Relaxed structures from a DFT study of an adatom of Sb on free-standing monolayer 1T-SnSe2

They can include metastable forms and reference structures, such as a clean host or a free molecule. Learned potentials proposed many of the starting structures, and made any amorphous part.

A slab (SbSe72Sn36, net moment 1 μB), relaxed in rev-vdW-DF2:
109
Lattice="23.0873 0 0 -11.5437 19.9942 0 0 0 19" pbc="T T F"
Se 9.617 1.101 7.513
Se 13.471 1.107 7.515
Se 7.69 4.449 7.513
Se 11.551 4.445 7.504
Se 15.387 4.445 7.515
Se -1.914 7.768 7.541
Se 1.913 7.776 7.543
Se 5.768 7.769 7.516
Se 9.619 7.776 7.506
Se 13.469 7.767 7.504
Se 17.32 7.774 7.516
Se -3.852 11.114 7.515
Se 0.006 11.112 7.527
Se 3.834 11.114 7.518
Se 7.699 11.113 7.517
Se 11.534 11.108 7.514
Se 15.398 11.114 7.513
Se -5.769 14.443 7.537
Se -1.925 14.44 7.526
Se 1.922 14.431 7.527
Se 5.766 14.449 7.543
Se -3.849 17.768 7.537
Se -0.008 17.771 7.515
Se 3.859 17.766 7.541
Se 5.769 1.115 7.556
Se 17.318 1.1 7.562
Se 2.037 1.173 7.566
Se 21.042 1.181 7.582
Se -0.016 4.442 7.628
Se 19.25 4.445 7.562
Se 3.856 4.452 7.556
Se 9.615 14.428 7.557
Se 13.462 14.44 7.556
Se 11.546 17.642 7.567
Se -7.717 17.783 7.619
Se 7.688 17.784 7.629
Sn -0.001 0 8.639
Sn 9.629 3.337 9.114
Sn 13.461 3.336 9.115
Sn 17.284 3.35 9.149
Sn 5.805 3.354 9.144
Sn -3.864 6.702 9.141
Sn 3.864 6.705 9.141
Sn 7.704 6.67 9.116
Sn 11.545 6.663 9.106
Sn 15.384 6.667 9.115
Sn -5.768 9.998 9.113
Sn -1.926 10.009 9.129
Sn 1.924 10.009 9.131
Sn 5.766 10 9.118
Sn 9.619 9.986 9.116
Sn 13.468 9.986 9.115
Sn -7.673 13.296 9.136
Sn -3.841 13.324 9.126
Sn -0.001 13.329 9.127
Sn 3.837 13.322 9.131
Sn 7.669 13.294 9.141
Sn 11.54 13.289 9.145
Sn -1.917 16.657 9.126
Sn 1.912 16.656 9.129
Sn -3.808 19.99 9.136
Sn 0 19.989 9.113
Sn 3.807 19.989 9.14
Sn 3.948 0.001 9.219
Sn -1.973 3.423 9.235
Sn 1.975 3.426 9.223
Sn -0.001 6.708 9.174
Sn -5.741 16.643 9.168
Sn 5.733 16.639 9.174
Sn 9.563 16.57 9.224
Sn 13.516 16.574 9.219
Sn 7.592 19.99 9.236
Se 7.708 2.228 10.733
Se 11.552 2.215 10.715
Se 15.365 2.226 10.736
Se 5.789 5.567 10.734
Se 9.628 5.564 10.712
Se 13.461 5.556 10.711
Se 17.298 5.573 10.737
Se -3.866 8.907 10.734
Se 3.852 8.908 10.736
Se 7.702 8.882 10.718
Se 11.537 8.873 10.712
Se 15.4 8.882 10.715
Se -5.757 12.195 10.73
Se -1.923 12.228 10.732
Se 1.919 12.221 10.734
Se 5.755 12.203 10.736
Se 9.616 12.195 10.735
Se 13.467 12.203 10.733
Se -3.818 15.533 10.75
Se -0.009 15.545 10.732
Se -1.897 18.881 10.729
Se 1.897 18.887 10.734
Se 3.88 2.229 10.783
Se 19.226 2.229 10.795
Se -1.966 5.632 10.79
Se 1.963 5.641 10.788
Se 0.006 8.914 10.755
Se -7.665 15.473 10.782
Se 3.827 15.531 10.755
Se 7.638 15.473 10.788
Se 11.553 15.519 10.783
Se -5.689 18.894 10.782
Se 5.683 18.878 10.79
Se -0.002 2.718 11.046
Se -9.198 18.639 11.018
Se 9.189 18.635 11.048
Sb 23.069 0.009 11.496

A slab (SbSe72Sn36, charge -1), relaxed in r2SCAN+rVV10:
109
Lattice="22.8928 0 0 -11.4464 19.8258 0 0 0 19" pbc="T T F"
Se 3.901 4.452 7.085
Se 9.542 14.223 7.088
Se 1.903 1.098 7.194
Se 5.712 1.106 7.186
Se 9.548 1.095 7.217
Se 13.335 1.101 7.228
Se -0.041 4.414 7.249
Se 7.659 4.408 7.179
Se 11.449 4.391 7.205
Se 15.22 4.43 7.178
Se -1.896 7.721 7.24
Se 1.889 7.734 7.202
Se 5.745 7.736 7.178
Se 9.539 7.711 7.184
Se 13.368 7.716 7.205
Se 17.161 7.727 7.227
Se -3.819 11.025 7.236
Se -0.006 11.017 7.232
Se 3.804 11.022 7.216
Se 7.62 10.984 7.179
Se 11.459 10.99 7.181
Se 15.273 11.01 7.218
Se -5.707 14.327 7.221
Se -1.92 14.326 7.237
Se 1.903 14.324 7.232
Se 5.693 14.324 7.204
Se 13.345 14.327 7.187
Se -7.641 17.629 7.203
Se -3.814 17.605 7.22
Se -0.01 17.621 7.237
Se 3.812 17.608 7.241
Se 11.447 17.63 7.195
Se 17.186 1.046 7.264
Se 19.133 4.419 7.263
Se 7.603 17.655 7.25
Se 20.905 1.147 7.385
Sn 2.067 3.395 8.591
Sn 9.54 16.34 8.594
Sn 5.768 3.306 8.742
Sn 17.063 3.366 8.722
Sn 3.836 6.648 8.75
Sn 11.468 13.178 8.744
Sn 9.544 3.3 8.79
Sn 13.329 3.298 8.798
Sn -3.826 6.647 8.83
Sn 7.642 6.613 8.761
Sn 11.447 6.609 8.782
Sn 15.255 6.634 8.798
Sn 0.013 6.653 8.814
Sn -5.723 9.928 8.81
Sn -1.908 9.927 8.82
Sn 1.905 9.929 8.8
Sn 5.722 9.914 8.783
Sn 9.541 9.902 8.762
Sn 13.361 9.911 8.79
Sn -7.626 13.22 8.792
Sn -3.819 13.224 8.814
Sn -0.005 13.221 8.816
Sn 3.801 13.212 8.802
Sn 7.608 13.181 8.752
Sn -9.528 16.509 8.779
Sn -5.727 16.524 8.798
Sn -1.915 16.522 8.814
Sn 1.895 16.515 8.821
Sn 5.692 16.489 8.816
Sn -11.399 19.798 8.797
Sn -7.615 19.823 8.778
Sn -3.815 19.821 8.791
Sn -0.012 19.818 8.81
Sn 3.777 19.817 8.832
Sn -1.915 3.391 8.861
Sn 7.552 19.789 8.863
Se 3.812 2.239 10.3
Se 1.927 5.49 10.322
Se 5.734 5.497 10.319
Se 7.638 8.807 10.346
Se 9.553 12.112 10.321
Se 7.656 15.413 10.324
Se 11.415 15.406 10.302
Se 7.616 2.225 10.363
Se 11.441 2.208 10.382
Se 15.22 2.212 10.386
Se 9.525 5.51 10.355
Se 13.361 5.504 10.363
Se 17.141 5.54 10.386
Se -1.885 5.564 10.425
Se -3.827 8.835 10.405
Se 0.023 8.82 10.4
Se 3.821 8.811 10.366
Se 11.438 8.822 10.356
Se 15.256 8.814 10.382
Se -5.719 12.119 10.39
Se -1.918 12.122 10.399
Se 1.92 12.109 10.392
Se 5.727 12.111 10.367
Se 13.328 12.118 10.364
Se -7.656 15.431 10.374
Se -3.826 15.427 10.39
Se -0.011 15.427 10.4
Se 3.82 15.396 10.402
Se -9.471 18.687 10.393
Se -5.745 18.741 10.374
Se -1.908 18.72 10.39
Se 1.881 18.723 10.407
Se 5.686 18.677 10.426
Se 19.051 2.219 10.563
Se -0.019 2.277 10.578
Se 9.463 18.703 10.579
Sb 21.029 1.076 11.915

A slab (SbSe72Sn36, charge -1), relaxed in rev-vdW-DF2:
109
Lattice="23.0873 0 0 -11.5437 19.9942 0 0 0 19" pbc="T T F"
Se 3.932 4.485 7.036
Se 15.315 4.488 7.043
Se 9.626 14.346 7.033
Se 7.713 4.444 7.119
Se 11.527 4.425 7.113
Se 5.786 7.804 7.125
Se 9.604 7.784 7.107
Se 13.476 7.799 7.112
Se 7.678 11.082 7.123
Se 11.552 11.093 7.116
Se 1.897 1.075 7.194
Se 5.756 1.108 7.156
Se 9.625 1.093 7.17
Se 13.445 1.103 7.155
Se 17.377 1.053 7.22
Se -0.07 4.437 7.225
Se 19.32 4.419 7.22
Se -1.904 7.778 7.201
Se 1.898 7.797 7.166
Se 17.311 7.798 7.155
Se -3.844 11.124 7.205
Se -0.006 11.11 7.206
Se 3.829 11.119 7.179
Se 15.41 11.113 7.168
Se -1.937 14.448 7.221
Se 1.92 14.445 7.205
Se -5.75 14.45 7.204
Se 5.74 14.451 7.164
Se 13.463 14.455 7.153
Se -3.845 17.75 7.205
Se -7.705 17.78 7.195
Se -0.012 17.763 7.206
Se 3.855 17.756 7.2
Se 7.668 17.837 7.222
Se 11.56 17.816 7.192
Se 21.107 1.142 7.434
Sn 2.087 3.422 8.567
Sn 17.163 3.421 8.585
Sn 9.624 16.475 8.564
Sn 5.815 3.335 8.719
Sn 9.618 3.33 8.749
Sn 13.424 3.331 8.715
Sn 3.869 6.704 8.729
Sn 7.702 6.671 8.719
Sn 11.535 6.67 8.713
Sn 15.371 6.704 8.714
Sn 9.618 9.989 8.718
Sn 13.47 10.001 8.747
Sn 7.673 13.292 8.726
Sn 11.564 13.291 8.715
Sn 3.874 -0.002 8.789
Sn -3.862 6.701 8.794
Sn 0.017 6.707 8.805
Sn -5.771 10.014 8.784
Sn -1.925 10.008 8.815
Sn 1.922 10.012 8.793
Sn 5.768 10 8.761
Sn -7.689 13.331 8.785
Sn -3.85 13.336 8.821
Sn -0.004 13.332 8.82
Sn 3.834 13.324 8.792
Sn -9.605 16.64 8.787
Sn 5.744 16.626 8.803
Sn -5.773 16.663 8.815
Sn -1.93 16.661 8.822
Sn 1.914 16.658 8.814
Sn -3.846 19.988 8.788
Sn -0.014 19.986 8.785
Sn 3.809 19.988 8.793
Sn -1.919 3.422 8.9
Sn 7.621 19.945 8.898
Sn -11.477 19.956 8.867
Se 3.85 2.262 10.318
Se 15.374 2.271 10.326
Se 1.941 5.529 10.331
Se 5.789 5.547 10.315
Se 13.481 5.547 10.303
Se 17.264 5.545 10.325
Se 9.609 5.561 10.328
Se 7.711 8.878 10.333
Se 11.533 8.893 10.327
Se 9.636 12.21 10.312
Se 7.728 15.549 10.328
Se 11.509 15.528 10.315
Se 11.556 2.238 10.358
Se 7.684 2.254 10.365
Se -1.908 5.616 10.447
Se -3.873 8.896 10.409
Se 0.021 8.887 10.416
Se 3.853 8.882 10.374
Se 15.383 8.868 10.357
Se -5.77 12.209 10.406
Se -1.937 12.218 10.426
Se 1.942 12.21 10.412
Se 5.778 12.218 10.373
Se 13.434 12.214 10.363
Se 3.857 15.532 10.416
Se -7.724 15.551 10.408
Se -3.853 15.554 10.425
Se -0.005 15.563 10.426
Se -9.54 18.837 10.442
Se 5.728 18.841 10.446
Se -5.786 18.908 10.409
Se -1.913 18.888 10.408
Se 1.903 18.901 10.409
Se 19.206 2.239 10.624
Se 0.002 2.286 10.655
Se 9.564 18.848 10.653
Sb 21.162 1.11 11.967
